Relaxed structures: I41/a CaWO4(001) on Pmc21 AlGaN2(100) [wurtzite (11-20)]

1 cell of CaWO4(001) on 1 of AlGaN2(100), with [010] along [001]; the film is strained by +4.1% and −2.6% in the plane and −0.7% along its normal. The learned potential PET-MAD placed the film on the substrate, for up to three pairs of terminations. DFT then relaxed up to 6 Å on each side of the interface, with the rest of the substrate held and the rest of the film rigid, and the same atoms of each slab alone.

The interface (12 Al, 7 Ca, 12 Ga, 24 N, 28 O and 7 W atoms), relaxed in r2SCAN+rVV10:
90
Lattice="5.0877 0 0 0 5.4351 0 0 0 50.4" pbc="T T F"
N 0.616 0.947 6.588
N 3.158 4.485 6.588
Ga 2.424 0.736 6.768
Ga 4.968 4.695 6.768
Al 0.004 1.836 8.096
N 3.204 1.845 8.121
N 0.656 3.588 8.122
Al 2.545 3.597 8.095
Ga 2.541 0.906 9.721
N 0.579 0.953 9.698
N 3.122 4.481 9.697
Ga 5.083 4.528 9.722
N 3.194 1.85 11.271
Al 5.086 1.818 11.272
N 0.649 3.585 11.271
Al 2.541 3.617 11.272
N 0.58 0.944 12.84
Ga 2.542 0.915 12.84
N 3.124 4.491 12.84
Ga 5.086 4.52 12.84
Al 0 1.816 14.411
N 3.199 1.854 14.411
N 0.655 3.581 14.411
Al 2.544 3.619 14.411
N 0.58 0.944 15.982
Ga 2.542 0.915 15.982
N 3.124 4.491 15.982
Ga 5.086 4.52 15.982
Al 0 1.816 17.552
N 3.199 1.854 17.552
N 0.655 3.581 17.552
Al 2.544 3.619 17.552
N 0.587 0.94 19.116
Ga 2.545 0.913 19.129
Ga 0.001 4.52 19.121
N 3.13 4.492 19.118
Al 0.008 1.821 20.676
N 3.2 1.84 20.723
N 0.653 3.588 20.683
Al 2.542 3.613 20.68
N 0.595 0.938 22.237
N 3.136 4.472 22.247
Ga 2.553 0.888 22.305
Ga 0.008 4.521 22.289
Al 0.005 1.884 23.718
Al 2.5 3.544 23.75
N 0.661 3.608 23.812
N 3.209 1.78 23.976
O 3.145 4.575 25.131
O 0.841 1.423 25.236
W 2.435 0.69 25.818
Ca 5.067 3.54 26.198
O 3.618 1.56 26.812
O 1.42 5.275 27.072
O 1.287 2.652 27.911
O 3.792 4.264 27.976
Ca 5.062 0.759 28.812
W 2.493 3.497 28.924
O 3.329 2.175 29.818
O 1.634 4.773 29.865
O 0.808 2.225 30.653
O 4.162 4.739 30.654
W 5.029 3.481 31.606
Ca 2.486 0.763 31.66
O 3.831 2.635 32.626
O 1.149 4.316 32.62
O 1.148 1.597 33.474
O 3.833 5.353 33.469
Ca 2.487 3.479 34.435
W 5.029 0.763 34.492
O 4.161 2.024 35.439
O 0.808 4.939 35.442
O 1.618 2.021 36.242
O 3.352 4.942 36.241
W 2.485 0.763 37.193
Ca 5.03 3.48 37.247
O 3.693 1.599 38.207
O 1.287 5.353 38.213
O 1.261 2.662 39.101
O 3.716 4.291 39.1
Ca 5.031 0.76 40.057
W 2.487 3.48 40.104
O 3.369 2.199 41.01
O 1.599 4.756 41.014
O 0.871 2.17 41.91
O 4.095 4.781 41.898
Ca 2.484 0.758 42.778
W 5.024 3.476 42.78
O 3.892 2.563 43.773
O 1.058 4.395 43.777

The strained slab of I41/a CaWO4(001) alone (7 Ca, 28 O and 7 W atoms), relaxed in r2SCAN+rVV10:
42
Lattice="5.0877 0 0 0 5.4351 0 0 0 32" pbc="T T F"
O 1.622 1.919 6.664
O 3.345 4.986 6.664
W 2.483 0.734 7.646
Ca 5.027 3.45 7.699
O 3.77 1.632 8.56
O 1.197 5.27 8.558
O 1.275 2.603 9.477
O 3.693 4.297 9.477
Ca 5.027 0.732 10.393
W 2.484 3.45 10.486
O 3.339 2.167 11.412
O 1.628 4.733 11.41
O 0.806 2.192 12.228
O 4.16 4.706 12.229
Ca 2.485 0.73 13.234
W 5.027 3.448 13.18
O 3.829 2.603 14.2
O 1.148 4.284 14.194
O 1.147 1.564 15.048
O 3.831 5.321 15.044
Ca 2.485 3.447 16.009
W 5.027 0.73 16.066
O 4.16 1.991 17.014
O 0.807 4.907 17.016
O 1.616 1.989 17.816
O 3.35 4.91 17.815
W 2.483 0.731 18.767
Ca 5.029 3.448 18.821
O 3.692 1.566 19.782
O 1.285 5.32 19.788
O 1.259 2.629 20.676
O 3.714 4.258 20.674
Ca 5.029 0.727 21.632
W 2.485 3.447 21.678
O 3.368 2.166 22.585
O 1.597 4.724 22.588
O 0.869 2.138 23.484
O 4.093 4.748 23.473
Ca 2.482 0.726 24.352
W 5.022 3.443 24.354
O 3.89 2.53 25.348
O 1.056 4.363 25.351

The interface (12 Al, 7 Ca, 12 Ga, 24 N, 28 O and 7 W atoms), relaxed in r2SCAN+rVV10:
90
Lattice="5.0877 0 0 0 5.4351 0 0 0 50.4" pbc="T T F"
N 3.234 1.844 6.544
N 0.689 3.591 6.545
Al 4.994 1.993 6.756
Al 2.449 3.441 6.759
N 0.597 0.937 8.112
Ga 2.554 0.9 8.061
Ga 0.01 4.534 8.062
N 3.14 4.497 8.114
Al 0.003 1.819 9.703
N 3.195 1.841 9.678
N 0.65 3.593 9.678
Al 2.546 3.615 9.704
N 0.588 0.94 11.256
Ga 2.547 0.913 11.252
Ga 0.003 4.521 11.252
N 3.132 4.494 11.256
Al 0 1.816 12.821
N 3.199 1.854 12.821
N 0.655 3.581 12.821
Al 2.544 3.619 12.821
N 0.58 0.944 14.392
Ga 2.542 0.915 14.392
N 3.124 4.491 14.392
Ga 5.086 4.52 14.392
Al 0 1.816 15.962
N 3.199 1.854 15.962
N 0.655 3.581 15.962
Al 2.544 3.619 15.962
N 0.58 0.944 17.533
Ga 2.542 0.915 17.533
N 3.124 4.491 17.533
Ga 5.086 4.52 17.533
N 3.195 1.848 19.102
Al 5.085 1.817 19.101
N 0.653 3.585 19.1
Al 2.544 3.616 19.112
N 0.577 0.945 20.661
Ga 2.532 0.905 20.663
N 3.125 4.479 20.701
Ga 5.086 4.527 20.66
N 3.193 1.822 22.238
N 0.657 3.579 22.229
Al 5.082 1.819 22.258
Al 2.545 3.584 22.283
Ga 2.46 0.809 23.714
Ga 5.045 4.6 23.681
N 0.581 0.961 23.771
N 3.135 4.423 23.909
O 3.137 1.873 25.199
O 0.857 4.224 25.312
W 2.407 3.413 25.87
Ca 5.05 0.832 26.226
O 3.606 4.307 26.821
O 1.393 2.563 27.117
O 3.776 1.561 28.014
O 1.269 5.383 27.959
Ca 5.048 3.489 28.861
W 2.479 0.792 28.967
O 1.622 2.07 29.907
O 3.318 4.902 29.854
O 4.151 2.033 30.698
O 0.797 4.954 30.697
W 5.018 0.775 31.65
Ca 2.475 3.492 31.704
O 1.139 1.611 32.664
O 3.82 5.364 32.67
O 3.822 2.647 33.513
O 1.137 4.326 33.517
Ca 2.476 0.773 34.479
W 5.018 3.492 34.535
O 0.797 2.234 35.486
O 4.15 4.753 35.483
O 3.341 2.236 36.285
O 1.607 4.75 36.286
W 2.474 3.492 37.237
Ca 5.019 0.774 37.291
O 1.276 2.647 38.257
O 3.682 4.328 38.251
O 3.705 1.585 39.144
O 1.25 5.391 39.145
W 2.476 0.774 40.148
Ca 5.02 3.489 40.101
O 1.588 2.05 41.058
O 3.358 4.928 41.054
O 4.084 2.075 41.942
O 0.86 4.899 41.954
W 5.013 0.77 42.824
Ca 2.473 3.488 42.822
O 1.047 1.69 43.821
O 3.881 5.292 43.817
